Relaxed structures from a DFT study of these cases:
- an O vacancy near the interface of amorphous SiO2 on amorphous InGaZnO4 (model 2)
- an O vacancy with added 2 H near the interface of amorphous SiO2 on amorphous InGaZnO4 (model 2)

They can include metastable forms and reference structures, such as a clean host or a free molecule. Learned potentials proposed many of the starting structures, and made any amorphous part.

A periodic cell (Ga20H2In20O149Si35Zn20), relaxed in r2SCAN:
246
Lattice="11 0 0 0 11 0 0 0 26.7144" pbc="T T T"
O 6.975 1.443 0.149
In 8.389 5.774 0.091
In 10.989 9.034 0.075
O 3.517 9.066 0.149
Zn 9.017 1.154 0.234
O 7.238 3.944 0.533
Zn 10.716 3.512 0.621
O 6.707 6.909 0.744
O 6.799 9.486 0.915
Zn 5.894 0.174 1.002
O 9.74 10.545 0.998
Ga 2.537 10.528 1.111
Zn 2.662 7.573 1.248
O 9.729 7.81 1.305
Zn 2.34 2.553 1.736
O 3.955 6.25 1.695
O 4.222 0.049 1.805
O 9.525 2.403 1.785
O 1.441 9.179 1.822
O 1.004 4.075 2.023
O 9.067 5.324 2.096
O 1.615 0.851 2.165
In 8.487 9.228 2.278
Zn 10.699 6.553 2.361
Zn 10.553 0.73 2.454
In 7.883 3.432 2.589
In 5.718 6.663 2.597
O 1.482 6.835 2.946
O 3.53 3.332 2.962
In 2.835 5.248 3.195
O 6.588 1.993 3.36
O 7.463 7.639 3.465
Ga 4.552 10.264 3.474
O 8.927 10.82 3.546
O 6.742 5.065 3.645
Ga 1.62 8.588 3.649
O 3.525 8.757 3.725
In 0.052 3.614 3.808
Ga 8.483 5.978 3.841
O 6.351 10.183 3.771
Zn 4.804 2.395 4.023
Zn 1.905 0.828 4.276
O 0.15 1.639 4.254
Ga 7.347 0.666 4.437
O 9.133 4.065 4.406
O 4.432 6.26 4.42
O 10.061 6.727 4.428
O 3.847 0.628 4.501
O 0.905 10.013 4.627
O 1.534 4.64 5.084
Zn 6.868 8.676 5.129
Zn 10.075 0.097 5.157
Ga 5.718 5.141 5.335
Ga 3.708 7.715 5.466
O 4.552 3.643 5.597
O 1.781 7.776 5.551
O 8.618 1.347 5.652
O 5.021 9.008 5.994
Ga 2.754 3.615 6.142
In 0.237 6.329 6.128
O 6.636 6.734 6.133
O 8.297 9.571 6.103
O 6.161 0.961 6.234
O 2.35 1.796 6.292
In 9.021 3.248 6.42
O 7.029 4.223 6.408
In 4.285 0.072 6.523
Ga 1.077 9.477 6.473
O 10.97 10.968 6.938
O 3.96 6.659 7.03
O 9.538 5.31 7.124
Zn 7.848 0.39 7.289
Zn 6.139 2.684 7.263
Ga 7.727 5.798 7.323
O 2.677 9.877 7.274
Ga 0.877 1.48 7.425
O 10.875 3.017 7.424
O 10.854 8.31 7.442
Zn 5.545 7.731 7.514
Ga 9.041 8.836 7.576
O 2.791 4.108 7.903
O 8.031 2.268 8.135
O 1.043 6.083 8.188
Ga 2.951 5.948 8.368
O 8.186 7.412 8.374
O 4.42 0.584 8.601
Zn 10.981 4.494 8.687
O 8.364 10.128 8.784
Zn 3.33 2.5 8.874
O 5.382 3.042 8.996
O 1.661 1.425 9.095
O 7.179 5.242 9.053
O 5.386 8.661 9.119
Ga 0.637 7.801 9.231
In 3.526 9.693 9.187
O 2.552 7.725 9.538
Ga 8.587 2.675 9.82
O 4.16 5.745 9.805
Ga 8.686 6.163 9.833
Ga 5.641 4.633 9.891
O 0.493 9.567 10.015
Zn 9.828 10.565 10.026
O 9.957 1.494 10.17
O 9.464 4.37 10.165
O 10.306 7.055 10.252
In 7.068 8.951 10.26
In 5.254 1.311 10.441
Ga 0.686 1.975 10.531
O 1.017 3.796 10.84
O 3.674 2.624 10.854
O 7.342 2.108 11.1
Ga 3.668 7.057 11.128
O 3.485 10.566 11.08
O 7.847 7.113 11.198
O 6.083 10.577 11.3
O 8.728 9.723 11.523
Ga 2.712 3.889 11.672
O 5.944 4.718 11.706
In 1.547 10.099 11.736
Zn 10.559 4.659 11.923
O 5.234 7.779 12.003
O 0.916 1.095 12.117
O 2.924 5.671 12.205
In 9.631 7.933 12.274
O 2.654 8.246 12.256
In 7.592 0.353 12.463
Zn 6.937 3.372 12.644
In 6.664 6.379 12.793
In 4.357 9.597 12.799
O 10.739 6.283 12.88
Zn 1.463 6.969 13.149
O 0.263 9.08 13.274
O 6.18 1.846 13.481
O 2.595 3.432 13.452
O 10.33 3.439 13.614
O 8.062 4.707 13.568
O 2.436 10.444 13.815
O 8.938 0.649 13.891
In 0.971 2.106 13.908
O 8.091 7.562 13.862
In 3.602 5.077 14.218
H 5.292 5.671 14.15
O 5.599 10.491 14.164
Si 1.111 9.825 14.476
Si 9.178 4.075 14.596
Si 5.599 1.001 14.744
O 0.172 0.059 15.013
O 2.275 6.496 15.024
O 4.143 1.539 15.218
Si 9.532 10.925 15.17
Si 8.132 8.099 15.39
O 9.088 9.393 15.358
O 8.345 2.994 15.478
O 4.033 8.325 15.674
O 1.386 8.842 15.725
O 1.642 2.474 15.762
O 9.866 5.017 15.751
O 6.597 8.346 15.823
O 6.578 1.142 16.043
Si 2.537 7.755 16.019
Si 3.177 2.433 16.14
O 3.905 3.987 16.153
O 9.154 0.707 16.526
Si 7.977 1.811 16.509
O 8.702 7.143 16.544
Si 5.294 7.863 16.614
O 5.18 6.22 16.732
Si 9.401 5.806 17.092
Si 4.711 4.802 17.36
O 2.571 7.491 17.611
O 3.204 1.955 17.674
O 5.97 3.952 17.827
O 7.93 2.349 18.031
O 8.353 4.969 17.99
H 5.26 8.449 17.953
O 10.575 6.234 18.123
O 0.768 0.796 18.398
Si 7.417 3.784 18.54
O 3.702 4.933 18.592
Si 2.042 1.783 18.776
O 1.423 3.202 19.239
Si 2.581 7.939 19.173
O 9.878 9.791 19.249
O 2.987 9.484 19.409
Si 10.869 0.068 19.551
Si 10.866 6.575 19.69
O 1.136 7.565 19.76
O 2.901 1.098 19.973
O 3.659 7.088 20.009
O 7.34 3.811 20.148
Si 3.832 5.495 20.114
O 9.941 1.154 20.34
O 9.698 7.443 20.427
O 0.149 5.17 20.47
Si 2.569 10.614 20.509
Si 1.285 4.014 20.634
Si 9.304 9.008 20.599
O 0.972 10.519 20.619
O 5.288 5.282 20.706
O 2.689 4.76 20.977
O 7.712 9.072 20.963
Si 6.484 4.445 21.372
Si 9.413 0.613 21.786
O 1.015 2.906 21.783
O 9.838 9.999 21.829
O 7.791 0.561 21.897
O 3.213 10.46 21.953
O 7.357 5.453 22.25
Si 7.261 10.035 22.226
O 5.815 3.271 22.252
O 5.671 9.897 22.323
O 10.064 1.545 22.927
Si 4.404 10.612 23.013
Si 0.487 2.291 23.176
O 4.849 1.115 23.38
O 9.63 4.996 23.407
O 8.8 7.408 23.365
Si 8.262 5.877 23.52
Si 5.278 2.644 23.62
O 7.864 9.749 23.712
O 1.395 1.234 24.029
O 3.928 3.375 24.197
O 0.492 3.499 24.234
O 0.94 6.025 24.294
Si 8.873 8.666 24.387
O 3.885 9.914 24.363
Si 10.783 4.907 24.51
O 6.441 2.826 24.749
O 3.219 7.355 24.819
O 10.316 9.156 24.843
O 7.553 5.631 24.921
Si 2.054 6.388 25.41
Si 3.999 8.671 25.379
O 5.582 8.34 25.46
Si 1.201 1.277 25.657
Si 3.451 3.534 25.733
O 8.158 8.186 25.793
O 2.746 4.972 25.936
O 10.231 4.914 26.056
O 10.777 1.838 26.188
O 2.369 2.373 26.267
O 1.53 10.819 26.266
Si 6.36 2.906 26.373
O 1.299 7.163 26.611
Si 6.739 8.258 26.555
O 4.755 3.182 26.675

A periodic cell (Ga20H2In20O149Si35Zn20), relaxed in r2SCAN:
246
Lattice="11 0 0 0 11 0 0 0 26.7144" pbc="T T T"
In 10.998 9.036 0.033
In 8.451 5.855 0.133
O 3.516 9.05 0.117
Zn 9.04 1.168 0.242
O 7.006 1.495 0.172
Zn 10.749 3.524 0.622
O 7.244 4.007 0.57
O 6.7 6.947 0.71
O 6.812 9.524 0.89
Zn 5.924 0.219 1.004
O 9.759 10.538 0.972
Ga 2.555 10.508 1.084
Zn 2.682 7.553 1.229
O 9.723 7.781 1.234
O 3.981 6.231 1.668
O 4.243 0.038 1.773
O 9.568 2.407 1.787
Zn 2.377 2.528 1.753
O 1.452 9.165 1.798
O 1.055 4.051 2.017
O 1.639 0.826 2.14
O 9.121 5.33 2.101
In 8.502 9.238 2.25
Zn 10.585 0.721 2.448
Zn 10.726 6.589 2.357
In 7.934 3.451 2.594
In 5.752 6.649 2.569
O 1.52 6.827 2.922
O 3.565 3.31 2.979
In 2.869 5.233 3.171
O 6.647 1.999 3.35
O 7.505 7.645 3.422
Ga 4.615 10.258 3.441
O 8.984 10.829 3.521
O 6.795 5.079 3.648
Ga 1.672 8.58 3.621
O 3.584 8.748 3.671
O 6.419 10.198 3.734
In 0.104 3.591 3.81
Ga 8.531 5.996 3.843
Zn 4.87 2.393 4.016
Zn 1.972 0.797 4.23
O 0.222 1.616 4.257
Ga 7.415 0.679 4.429
O 9.19 4.082 4.401
O 4.491 6.253 4.387
O 10.108 6.777 4.4
O 3.915 0.619 4.468
O 0.967 9.998 4.612
Zn 10.123 0.069 5.146
O 1.601 4.625 5.074
Zn 6.941 8.687 5.089
Ga 5.771 5.168 5.339
Ga 3.787 7.72 5.411
O 1.867 7.762 5.523
O 8.697 1.369 5.645
O 4.625 3.64 5.606
O 5.078 9.025 5.947
O 8.404 9.557 6.034
Ga 2.828 3.579 6.094
In 0.283 6.329 6.097
O 6.732 6.795 6.124
O 6.238 0.965 6.224
O 2.459 1.758 6.269
In 9.095 3.294 6.425
O 7.069 4.259 6.412
Ga 1.171 9.437 6.444
In 4.349 0.096 6.506
O 0.028 10.907 6.94
O 4.105 6.633 6.964
O 9.589 5.352 7.072
Zn 7.931 0.443 7.276
Zn 6.194 2.698 7.252
O 10.988 2.97 7.33
Ga 7.801 5.836 7.295
O 2.751 9.88 7.255
Ga 0.969 1.413 7.351
Zn 5.61 7.8 7.487
O 10.966 8.278 7.451
Ga 9.176 8.856 7.497
O 2.798 4.074 7.893
O 8.102 2.327 8.126
O 1.222 6.126 8.136
Ga 3.118 5.965 8.313
O 8.368 7.467 8.446
Zn 0.769 4.249 8.504
O 4.487 0.595 8.616
O 8.535 10.18 8.701
Zn 3.43 2.455 8.919
O 5.441 3.007 9.009
O 7.237 5.315 9.023
O 1.713 1.41 9.05
O 5.495 8.707 9.117
Ga 0.802 7.748 9.231
In 3.582 9.726 9.176
O 2.731 7.719 9.562
O 4.291 5.701 9.737
Ga 8.654 2.736 9.808
Ga 8.825 6.097 9.787
Zn 10.127 10.53 9.811
Ga 5.753 4.598 9.858
O 0.752 9.51 10.002
In 7.322 8.899 10.091
O 9.959 1.463 10.176
O 9.409 4.373 10.308
O 10.589 6.863 10.375
In 5.303 1.268 10.538
Ga 0.712 1.98 10.465
O 1.156 3.821 10.479
O 3.715 2.651 10.948
O 7.42 2.095 11.115
Ga 3.794 7.005 11.055
O 3.648 10.677 11.103
O 8.079 7.08 11.203
O 6.378 10.487 11.34
Zn 10.94 5.057 11.378
O 9.085 9.629 11.371
Ga 2.76 3.979 11.677
O 6.013 4.647 11.693
In 1.701 10.105 11.823
O 5.391 7.593 11.929
O 0.827 0.994 11.991
O 2.84 5.769 12.038
In 8.163 0.364 12.105
In 9.794 7.841 12.326
O 2.902 8.419 12.366
In 4.807 9.533 12.445
Zn 6.798 3.21 12.676
In 6.851 6.246 12.679
O 0.02 6.096 13.021
O 1.832 3.573 13.194
Zn 1.808 7.049 13.168
O 5.864 1.701 13.346
O 0.326 8.967 13.376
O 7.883 4.468 13.778
In 1.002 1.793 13.898
O 8.226 7.34 13.907
O 10.222 3.131 14.004
O 8.175 0.033 14.101
O 1.951 10.869 14.099
O 4.885 10.557 14.387
H 5.195 6.369 14.452
In 0.757 4.766 14.563
Si 0.795 9.888 14.645
Si 5.199 1.19 14.687
Si 8.967 3.791 14.772
O 3.756 1.876 14.984
H 4.317 10.074 15.012
O 10.634 10.952 15.117
O 1.861 6.502 15.188
Si 8.001 7.818 15.437
Si 9.043 10.616 15.358
O 3.799 8.231 15.514
Si 5.123 7.287 15.626
O 6.424 8.237 15.594
O 1.464 3.058 15.68
O 9.008 9.034 15.71
O 8.169 2.816 15.763
O 9.818 4.874 15.806
O 1.28 8.992 15.897
O 6.064 1.291 16.058
Si 3.005 2.787 16.092
Si 2.309 7.766 16.096
O 3.877 4.145 16.252
O 8.237 6.71 16.596
O 8.517 0.375 16.677
Si 7.528 1.642 16.666
O 5.032 6.389 16.948
Si 9.275 5.63 17.194
Si 4.658 4.897 17.449
O 2.92 1.955 17.461
O 2.511 7.53 17.666
O 6.031 4.189 17.827
O 8.572 4.554 18.141
O 10.429 6.323 18.088
O 7.468 2.133 18.2
O 0.608 0.839 18.369
Si 7.316 3.675 18.648
Si 1.903 1.812 18.695
O 3.703 4.897 18.729
O 1.34 3.24 19.203
Si 2.511 7.957 19.232
O 9.827 9.799 19.259
O 2.931 9.494 19.466
Si 10.777 0.099 19.566
Si 10.769 6.602 19.682
O 2.855 1.129 19.812
O 1.041 7.584 19.763
O 3.563 7.095 20.083
O 7.204 3.812 20.232
Si 3.751 5.506 20.232
O 9.836 1.175 20.348
O 0.045 5.174 20.41
O 9.602 7.455 20.423
Si 2.526 10.699 20.487
Si 1.181 4.019 20.622
Si 9.23 9.027 20.606
O 0.927 10.619 20.616
O 5.172 5.314 20.908
O 2.558 4.776 21.029
O 7.642 9.101 20.958
Si 6.394 4.445 21.482
O 0.908 2.88 21.737
Si 9.34 0.627 21.805
O 9.786 10.016 21.822
O 7.72 0.58 21.908
O 3.194 10.674 21.925
Si 7.19 10.052 22.23
O 5.766 3.215 22.303
O 7.315 5.429 22.326
O 5.6 9.91 22.31
O 10.01 1.54 22.947
Si 4.356 10.639 23.03
Si 0.442 2.282 23.17
O 8.763 7.433 23.339
O 9.638 5.035 23.401
O 4.876 1.077 23.54
Si 8.262 5.896 23.552
Si 5.274 2.627 23.702
O 7.821 9.765 23.698
O 1.371 1.233 24.007
O 3.918 3.37 24.233
O 0.48 3.503 24.203
O 0.964 6.016 24.276
O 3.771 9.84 24.288
Si 8.855 8.692 24.362
Si 10.791 4.916 24.505
O 6.452 2.883 24.791
O 3.268 7.288 24.824
O 10.307 9.175 24.796
O 7.6 5.663 24.973
Si 3.992 8.649 25.35
Si 2.065 6.367 25.409
O 5.592 8.408 25.417
Si 1.202 1.268 25.645
Si 3.447 3.524 25.77
O 8.156 8.23 25.773
O 2.716 4.947 25.968
O 10.258 4.921 26.052
O 10.786 1.846 26.172
O 1.529 10.804 26.241
O 2.381 2.341 26.265
Si 6.378 2.959 26.418
Si 6.734 8.3 26.53
O 1.309 7.173 26.583
O 4.759 3.195 26.709

A periodic cell (Ga20H2In20O149Si35Zn20, charge -1, net moment 1 μB), relaxed in r2SCAN:
246
Lattice="11 0 0 0 11 0 0 0 26.7144" pbc="T T T"
O 6.972 1.446 0.125
In 8.402 5.8 0.111
In 10.987 9.023 0.065
O 3.504 9.059 0.137
Zn 9.012 1.139 0.224
O 7.236 3.956 0.519
Zn 10.705 3.503 0.624
O 6.702 6.928 0.736
O 6.798 9.506 0.911
O 9.739 10.528 0.985
Zn 5.914 0.211 1.062
Ga 2.53 10.525 1.105
Zn 2.653 7.567 1.252
O 9.713 7.774 1.266
O 3.95 6.246 1.687
O 4.215 0.041 1.801
O 9.504 2.385 1.76
Zn 2.325 2.549 1.754
O 1.43 9.174 1.81
O 0.993 4.061 2.02
O 9.059 5.311 2.099
O 1.603 0.843 2.151
In 8.488 9.21 2.273
Zn 10.686 6.545 2.373
Zn 10.539 0.728 2.453
In 7.875 3.425 2.582
In 5.71 6.667 2.597
O 3.552 3.337 2.93
O 1.476 6.832 2.935
In 2.837 5.245 3.198
O 6.576 1.961 3.316
O 7.463 7.632 3.461
Ga 4.54 10.255 3.473
O 8.922 10.81 3.534
O 6.727 5.056 3.64
Ga 1.61 8.584 3.647
O 3.515 8.748 3.713
In 0.056 3.625 3.83
Ga 8.472 5.965 3.849
O 6.342 10.173 3.763
Zn 4.801 2.387 4.011
O 0.142 1.637 4.242
Zn 1.893 0.821 4.275
Ga 7.338 0.656 4.426
O 9.114 4.057 4.402
O 4.425 6.257 4.423
O 10.055 6.724 4.42
O 3.835 0.625 4.491
O 0.893 10.011 4.622
O 1.552 4.64 5.084
Zn 6.861 8.668 5.127
Zn 10.068 0.093 5.154
Ga 5.714 5.136 5.334
Ga 3.701 7.71 5.468
O 1.777 7.778 5.545
O 8.608 1.342 5.639
O 4.556 3.628 5.591
O 5.011 9.006 5.99
Ga 2.76 3.605 6.144
In 0.237 6.324 6.124
O 6.632 6.734 6.136
O 8.289 9.567 6.1
O 6.152 0.959 6.224
O 2.347 1.785 6.295
In 9.013 3.242 6.417
O 7.02 4.222 6.416
In 4.271 0.077 6.519
Ga 1.069 9.473 6.472
O 10.962 10.965 6.939
O 3.954 6.658 7.038
O 9.531 5.306 7.136
Zn 7.835 0.385 7.279
Zn 6.127 2.679 7.263
Ga 7.718 5.796 7.332
O 2.668 9.875 7.274
Ga 0.873 1.475 7.43
O 10.868 3.009 7.422
O 10.851 8.304 7.446
Zn 5.537 7.735 7.516
Ga 9.039 8.833 7.572
O 2.799 4.098 7.906
O 8.028 2.261 8.132
O 1.045 6.08 8.2
Ga 2.951 5.935 8.374
O 8.182 7.415 8.387
O 4.415 0.583 8.601
Zn 10.956 4.502 8.664
O 8.366 10.131 8.78
Zn 3.332 2.49 8.879
O 5.388 3.033 9.007
O 1.654 1.424 9.104
O 7.176 5.242 9.068
O 5.381 8.659 9.128
Ga 0.641 7.794 9.234
In 3.518 9.691 9.186
O 2.557 7.72 9.552
Ga 8.588 2.677 9.813
O 4.154 5.732 9.818
Ga 8.688 6.164 9.84
Ga 5.639 4.624 9.902
O 0.509 9.566 10.014
Zn 9.846 10.562 10.003
O 9.952 1.492 10.183
O 9.466 4.37 10.172
In 7.079 8.953 10.25
O 10.309 7.057 10.266
In 5.248 1.294 10.448
Ga 0.681 1.98 10.538
O 3.673 2.62 10.864
O 1.018 3.792 10.872
O 7.351 2.113 11.106
Ga 3.667 7.062 11.127
O 3.493 10.576 11.083
O 7.853 7.115 11.21
O 6.095 10.566 11.327
O 8.751 9.728 11.517
Ga 2.719 3.893 11.677
O 5.936 4.715 11.723
In 1.553 10.103 11.741
Zn 10.56 4.668 11.924
O 5.23 7.768 12.016
O 0.91 1.094 12.126
O 2.92 5.678 12.214
In 9.639 7.936 12.275
O 2.658 8.256 12.267
In 7.639 0.369 12.434
Zn 6.933 3.367 12.649
In 6.668 6.38 12.795
In 4.38 9.606 12.786
O 10.739 6.283 12.9
Zn 1.463 6.979 13.147
O 0.269 9.083 13.293
O 6.205 1.828 13.493
O 2.618 3.437 13.465
O 10.331 3.432 13.626
O 8.056 4.7 13.591
O 2.438 10.462 13.825
O 8.928 0.632 13.924
In 0.987 2.113 13.908
O 8.09 7.569 13.878
In 3.616 5.094 14.209
H 5.303 5.685 14.177
O 5.574 10.477 14.204
Si 1.119 9.834 14.486
Si 9.181 4.066 14.605
Si 5.608 0.991 14.75
O 0.177 0.061 15.037
O 2.284 6.501 15.034
O 4.158 1.558 15.222
Si 9.541 10.915 15.194
Si 8.138 8.098 15.405
O 9.113 9.378 15.397
O 8.355 2.99 15.504
O 4.043 8.329 15.695
O 1.4 8.853 15.739
O 1.651 2.487 15.768
O 9.876 5.01 15.759
O 6.612 8.369 15.856
Si 2.546 7.759 16.025
O 6.58 1.136 16.059
Si 3.19 2.45 16.136
O 3.918 4.002 16.16
Si 7.979 1.801 16.522
O 9.156 0.697 16.552
O 8.687 7.123 16.557
Si 5.305 7.877 16.632
O 5.202 6.233 16.755
Si 9.409 5.797 17.096
Si 4.723 4.813 17.365
O 2.574 7.489 17.62
O 3.217 1.969 17.672
O 5.98 3.964 17.842
O 7.923 2.338 18.047
O 8.381 4.952 18.011
H 5.26 8.459 17.974
O 10.587 6.242 18.121
O 0.776 0.802 18.387
Si 7.426 3.779 18.551
O 3.708 4.941 18.595
Si 2.049 1.792 18.764
O 1.425 3.21 19.231
Si 2.585 7.943 19.177
O 9.886 9.793 19.235
O 2.992 9.488 19.41
Si 10.874 0.074 19.535
Si 10.871 6.58 19.687
O 1.139 7.574 19.767
O 2.905 1.107 19.963
O 3.658 7.093 20.021
Si 3.836 5.499 20.116
O 7.348 3.811 20.16
O 9.941 1.16 20.319
O 9.7 7.448 20.42
O 0.156 5.176 20.467
Si 2.571 10.625 20.503
Si 1.289 4.016 20.629
Si 9.306 9.014 20.585
O 0.974 10.53 20.609
O 5.295 5.288 20.703
O 7.713 9.079 20.944
O 2.694 4.757 20.977
Si 6.482 4.444 21.377
Si 9.409 0.621 21.765
O 1.015 2.902 21.77
O 9.838 10.009 21.81
O 7.787 0.568 21.865
O 3.215 10.476 21.946
O 5.8 3.266 22.239
Si 7.26 10.043 22.207
O 7.346 5.448 22.266
O 5.669 9.899 22.304
O 10.056 1.554 22.905
Si 4.406 10.612 23.009
Si 0.482 2.292 23.167
O 8.778 7.423 23.349
O 4.863 1.11 23.381
O 9.63 5.016 23.402
Si 8.259 5.888 23.528
Si 5.277 2.644 23.617
O 7.87 9.77 23.69
O 1.387 1.231 24.013
O 3.921 3.369 24.184
O 0.484 3.502 24.215
O 0.944 6.022 24.282
O 3.878 9.906 24.348
Si 8.866 8.679 24.377
Si 10.781 4.911 24.508
O 6.445 2.844 24.733
O 3.224 7.351 24.802
O 10.317 9.15 24.824
O 7.566 5.649 24.934
Si 2.059 6.386 25.4
Si 3.994 8.669 25.374
O 5.579 8.351 25.451
Si 1.198 1.273 25.647
Si 3.447 3.527 25.725
O 8.145 8.221 25.779
O 2.749 4.969 25.919
O 10.233 4.911 26.05
O 10.77 1.833 26.166
O 2.364 2.369 26.245
O 1.531 10.815 26.25
Si 6.364 2.914 26.362
O 1.303 7.162 26.594
Si 6.731 8.28 26.554
O 4.756 3.179 26.656

A periodic cell (Ga20H2In20O149Si35Zn20, charge +2), relaxed in r2SCAN:
246
Lattice="11 0 0 0 11 0 0 0 26.7144" pbc="T T T"
O 4.758 3.219 0.002
In 10.996 9.052 0.031
In 8.431 5.846 0.103
O 3.514 9.052 0.122
Zn 9.052 1.202 0.239
O 7.016 1.51 0.188
Zn 10.777 3.555 0.597
O 7.255 4.004 0.578
O 6.682 6.924 0.724
Zn 5.902 0.191 0.89
O 6.786 9.498 0.901
O 9.749 10.567 0.977
Ga 2.566 10.506 1.073
Zn 2.688 7.545 1.209
O 9.742 7.823 1.271
Zn 2.413 2.536 1.708
O 3.977 6.225 1.689
O 4.26 0.049 1.758
O 9.632 2.442 1.841
O 1.473 9.169 1.813
O 1.094 4.072 2.001
O 1.659 0.837 2.142
O 9.136 5.356 2.103
In 8.498 9.258 2.237
Zn 10.748 6.611 2.341
Zn 10.618 0.71 2.429
In 7.96 3.475 2.587
In 5.758 6.643 2.578
O 1.524 6.827 2.962
O 3.511 3.27 3.067
In 2.865 5.223 3.164
O 6.697 2.035 3.398
O 7.511 7.657 3.431
Ga 4.659 10.268 3.414
O 9.031 10.824 3.54
Ga 1.714 8.587 3.615
In 0.099 3.553 3.74
O 6.83 5.085 3.662
O 3.631 8.753 3.684
Ga 8.556 6.023 3.836
O 6.457 10.215 3.754
Zn 4.909 2.396 4.009
Zn 2.023 0.795 4.181
O 0.278 1.615 4.307
Ga 7.478 0.686 4.406
O 9.238 4.096 4.427
O 4.523 6.237 4.4
O 10.111 6.805 4.442
O 3.957 0.614 4.465
O 1.025 9.995 4.63
Zn 10.183 0.077 5.146
O 1.602 4.602 5.093
Zn 6.975 8.697 5.084
Ga 5.822 5.157 5.343
Ga 3.835 7.719 5.4
O 1.912 7.755 5.549
O 4.677 3.635 5.624
O 8.726 1.352 5.668
O 5.119 9.024 5.966
Ga 2.868 3.552 6.052
In 0.335 6.308 6.066
O 6.793 6.775 6.14
O 8.414 9.556 6.076
O 6.258 0.965 6.291
O 2.539 1.733 6.311
In 9.143 3.272 6.428
O 7.127 4.241 6.432
Ga 1.223 9.42 6.447
In 4.375 0.098 6.498
O 4.165 6.649 6.965
O 0.063 10.878 6.955
O 9.674 5.327 7.134
Zn 7.955 0.41 7.272
Ga 1.02 1.381 7.335
Zn 6.247 2.691 7.275
Ga 7.872 5.817 7.297
O 2.792 9.887 7.284
O 0.012 2.917 7.364
Zn 5.679 7.798 7.477
O 0.015 8.267 7.476
Ga 9.225 8.839 7.504
O 2.84 4.036 7.866
O 1.313 6.13 8.131
O 8.172 2.304 8.178
Ga 3.185 5.891 8.252
Zn 0.793 4.257 8.45
O 8.418 7.453 8.454
O 4.527 0.589 8.662
O 8.579 10.168 8.721
Zn 3.444 2.435 8.92
O 5.469 2.991 9.034
O 7.324 5.268 9.026
O 1.736 1.338 9.052
O 5.582 8.727 9.102
Ga 0.862 7.722 9.216
In 3.669 9.709 9.173
O 2.78 7.78 9.626
O 4.352 5.715 9.678
Ga 5.805 4.6 9.838
Ga 8.904 6.069 9.791
Zn 10.151 10.535 9.814
Ga 8.674 2.744 9.86
In 7.381 8.88 10.1
O 0.723 9.462 10.053
O 10.657 6.819 10.348
O 9.946 1.447 10.392
O 1.188 3.787 10.37
O 9.426 4.356 10.426
Ga 0.762 1.942 10.459
In 5.318 1.259 10.557
O 3.749 2.652 10.986
Ga 3.864 6.97 11.024
O 7.381 2.108 11.141
O 3.708 10.637 11.127
O 8.153 7.107 11.163
O 9.086 9.651 11.366
O 6.423 10.489 11.392
Zn 0.01 4.946 11.475
Ga 2.715 3.947 11.675
O 6.043 4.703 11.659
O 5.465 7.608 11.84
In 1.741 10.044 11.804
O 1.059 0.988 11.986
O 2.941 5.73 12.028
In 8.21 0.411 12.084
In 9.957 7.886 12.227
O 2.984 8.414 12.429
In 4.857 9.492 12.471
Zn 6.621 3.235 12.707
In 6.947 6.291 12.651
O 1.448 3.688 12.98
O 0.127 6.189 12.98
Zn 1.949 6.995 13.212
O 0.45 9.081 13.292
O 5.894 1.622 13.396
In 0.56 1.935 13.783
O 7.632 4.591 13.821
O 8.611 7.367 13.792
O 9.002 0.471 13.947
O 10.012 3.397 13.947
H 4.475 5.692 14.321
O 4.833 10.509 14.392
In 0.608 4.866 14.604
O 1.119 0.25 14.693
Si 5.133 1.161 14.722
O 6.333 7.224 14.704
Si 8.758 3.959 14.792
Si 0.561 9.775 14.798
O 3.672 1.832 14.901
Si 7.827 7.834 15.108
O 7.598 9.434 15.123
H 4.513 9.919 15.097
O 1.86 6.447 15.221
Si 4.943 6.653 15.328
Si 8.806 10.534 15.253
O 3.95 7.938 15.448
O 1.329 3.105 15.518
O 10.114 9.625 15.508
O 8.002 2.873 15.673
O 9.573 5.046 15.807
O 1.595 8.998 15.753
Si 2.811 2.677 16.006
O 6.008 1.268 16.086
Si 2.439 7.699 16.095
O 3.691 4.003 16.282
O 8.487 0.431 16.544
O 8.288 7.188 16.512
Si 7.495 1.689 16.643
O 5.187 6.007 16.776
Si 9.01 5.878 17.159
O 2.653 1.794 17.323
Si 4.511 4.698 17.477
O 2.636 7.539 17.667
O 7.995 4.896 17.904
O 5.666 3.774 18.065
O 10.195 6.302 18.149
O 7.623 2.229 18.151
O 0.446 0.771 18.387
Si 7.169 3.705 18.64
Si 1.755 1.73 18.653
O 3.518 5.028 18.674
O 1.263 3.186 19.163
Si 2.483 7.932 19.244
O 9.726 9.74 19.338
O 2.889 9.466 19.498
Si 10.679 0.041 19.623
O 0.967 7.556 19.618
O 2.763 1.088 19.742
Si 10.695 6.577 19.7
O 7.275 3.86 20.224
Si 3.676 5.484 20.229
O 3.449 7.075 20.199
O 9.761 1.128 20.412
O 0.033 5.145 20.387
O 9.592 7.416 20.542
Si 2.465 10.685 20.488
Si 1.14 3.96 20.592
O 0.868 10.576 20.637
Si 9.177 8.977 20.706
O 5.144 5.245 20.788
O 2.536 4.669 21.02
O 7.589 9.044 21.052
Si 6.386 4.463 21.448
O 0.839 2.832 21.715
Si 9.282 0.595 21.876
O 9.735 9.985 21.907
O 3.149 10.725 21.923
O 7.663 0.546 21.98
O 5.785 3.231 22.292
O 7.249 5.489 22.311
O 5.536 9.891 22.342
Si 7.126 10.021 22.294
O 9.966 1.517 23.004
Si 4.305 10.663 23.032
Si 0.4 2.27 23.168
O 9.586 5.03 23.391
O 8.752 7.434 23.37
O 4.851 1.097 23.532
Si 8.215 5.903 23.542
Si 5.277 2.639 23.683
O 7.744 9.74 23.774
O 1.354 1.243 24.015
O 3.93 3.399 24.226
O 0.452 3.51 24.184
O 0.925 6.029 24.276
O 3.736 9.873 24.31
Si 8.825 8.69 24.393
Si 10.755 4.92 24.479
O 6.447 2.875 24.792
O 3.231 7.307 24.822
O 10.268 9.204 24.824
O 7.549 5.651 24.962
Si 3.972 8.659 25.34
Si 2.034 6.374 25.4
O 5.571 8.398 25.423
Si 1.202 1.28 25.645
Si 3.452 3.546 25.755
O 8.151 8.185 25.812
O 10.232 4.926 26.039
O 2.698 4.957 25.962
O 10.796 1.869 26.197
O 2.393 2.351 26.267
O 1.516 10.816 26.256
Si 6.376 2.969 26.413
Si 6.712 8.273 26.535
O 1.29 7.172 26.598
